Relaxed structures from a DFT study of anatase TiO2 with 1 W for Ti and 2 N for O in 8 formula units; lowest arrangement found, stress-free

They can include metastable forms, forms that only their symmetry keeps from distorting, and reference structures, such as a clean host or a free molecule. Many lattices were held, and may come from another functional. Learned potentials proposed many of the starting structures, and made any amorphous part.

A crystal, started in the anatase structure (Ti7WN2O14), loosely relaxed in PBEsol with the lattice free:
{"group": "P2", "cell": {"a": 5.359, "b": 5.374, "c": 9.559, "beta": 90.19}, "sites": [["N", "2e", 0.2525, 0.7476, 0.961], ["O", "2e", 0.0026, 0.4944, 0.7925], ["O", "2e", 0.0034, 0.9941, 0.2935], ["O", "2e", 0.245, 0.2479, 0.0471], ["O", "2e", 0.2496, 0.2489, 0.4593], ["O", "2e", 0.2503, 0.7487, 0.541], ["O", "2e", 0.4947, 0.0076, 0.7892], ["O", "2e", 0.4956, 0.5028, 0.2933], ["Ti", "1b", 0, 0.9957, 0.5], ["Ti", "1c", 0.5, 0.0089, 0], ["Ti", "1d", 0.5, 0.5019, 0.5], ["Ti", "2e", 0.2529, 0.2424, 0.2543], ["Ti", "2e", 0.2562, 0.7513, 0.7505], ["W", "1a", 0, 0.5268, 0]]}

A crystal, started in the anatase structure (Ti7WN2O14), relaxed in PBEsol with the lattice free:
{"group": "Cm", "cell": {"a": 7.715, "b": 7.508, "c": 9.517, "beta": 90.73}, "sites": [["N", "2a", 0.0108, 0, 0.22], ["N", "2a", 0.2543, 0.5, 0.0417], ["O", "2a", 0.0005, 0, 0.7896], ["O", "2a", 0.0032, 0.5, 0.2084], ["O", "2a", 0.2348, 0.5, 0.4585], ["O", "2a", 0.2509, 0, 0.459], ["O", "2a", 0.2538, 0, 0.044], ["O", "2a", 0.492, 0, 0.7884], ["O", "4b", 0.0037, 0.2506, 0.9556], ["O", "4b", 0.246, 0.2534, 0.7076], ["O", "4b", 0.2549, 0.2524, 0.2918], ["O", "4b", 0.4941, 0.2561, 0.5419], ["Ti", "2a", 0.0061, 0, 0.9993], ["Ti", "2a", 0.2699, 0, 0.2499], ["Ti", "2a", 0.4998, 0, 0.0003], ["Ti", "4b", 0.2364, 0.2508, 0.5052], ["Ti", "4b", 0.4959, 0.25, 0.7471], ["W", "2a", 0.2806, 0.5, 0.2359]]}

A crystal, started in the anatase structure (Ti7WN2O14), relaxed in r2SCAN+rVV10 with the lattice free:
{"group": "Cm", "cell": {"a": 7.718, "b": 7.517, "c": 9.505, "beta": 90.78}, "sites": [["N", "2a", 0.0104, 0, 0.2209], ["N", "2a", 0.2544, 0.5, 0.042], ["O", "2a", 0.0015, 0, 0.7892], ["O", "2a", 0.003, 0.5, 0.2087], ["O", "2a", 0.2344, 0.5, 0.4591], ["O", "2a", 0.2524, 0, 0.4597], ["O", "2a", 0.2537, 0, 0.0438], ["O", "2a", 0.4915, 0, 0.7878], ["O", "4b", 0.0035, 0.2507, 0.9558], ["O", "4b", 0.246, 0.2541, 0.7079], ["O", "4b", 0.2543, 0.2524, 0.2916], ["O", "4b", 0.494, 0.257, 0.5415], ["Ti", "2a", 0.0064, 0, 0.9986], ["Ti", "2a", 0.2703, 0, 0.2506], ["Ti", "2a", 0.4994, 0, 0.0001], ["Ti", "4b", 0.2363, 0.2511, 0.5048], ["Ti", "4b", 0.4958, 0.2499, 0.7471], ["W", "2a", 0.2814, 0.5, 0.2359]]}

A crystal, started in the anatase structure (Ti7WN2O14), relaxed in LDA with the lattice free:
{"group": "Cm", "cell": {"a": 7.651, "b": 7.457, "c": 9.431, "beta": 90.8}, "sites": [["N", "2a", 0.0112, 0, 0.22], ["N", "2a", 0.2543, 0.5, 0.0403], ["O", "2a", 0.0011, 0, 0.7892], ["O", "2a", 0.0039, 0.5, 0.2088], ["O", "2a", 0.234, 0.5, 0.4586], ["O", "2a", 0.251, 0, 0.4597], ["O", "2a", 0.2542, 0, 0.0436], ["O", "2a", 0.4912, 0, 0.788], ["O", "4b", 0.0038, 0.2505, 0.9559], ["O", "4b", 0.2458, 0.254, 0.7084], ["O", "4b", 0.2547, 0.252, 0.2919], ["O", "4b", 0.4935, 0.2565, 0.5414], ["Ti", "2a", 0.0068, 0, 0.9993], ["Ti", "2a", 0.2695, 0, 0.2502], ["Ti", "2a", 0.5, 0, 0.9996], ["Ti", "4b", 0.2373, 0.2507, 0.5053], ["Ti", "4b", 0.4959, 0.2502, 0.7473], ["W", "2a", 0.2793, 0.5, 0.2359]]}
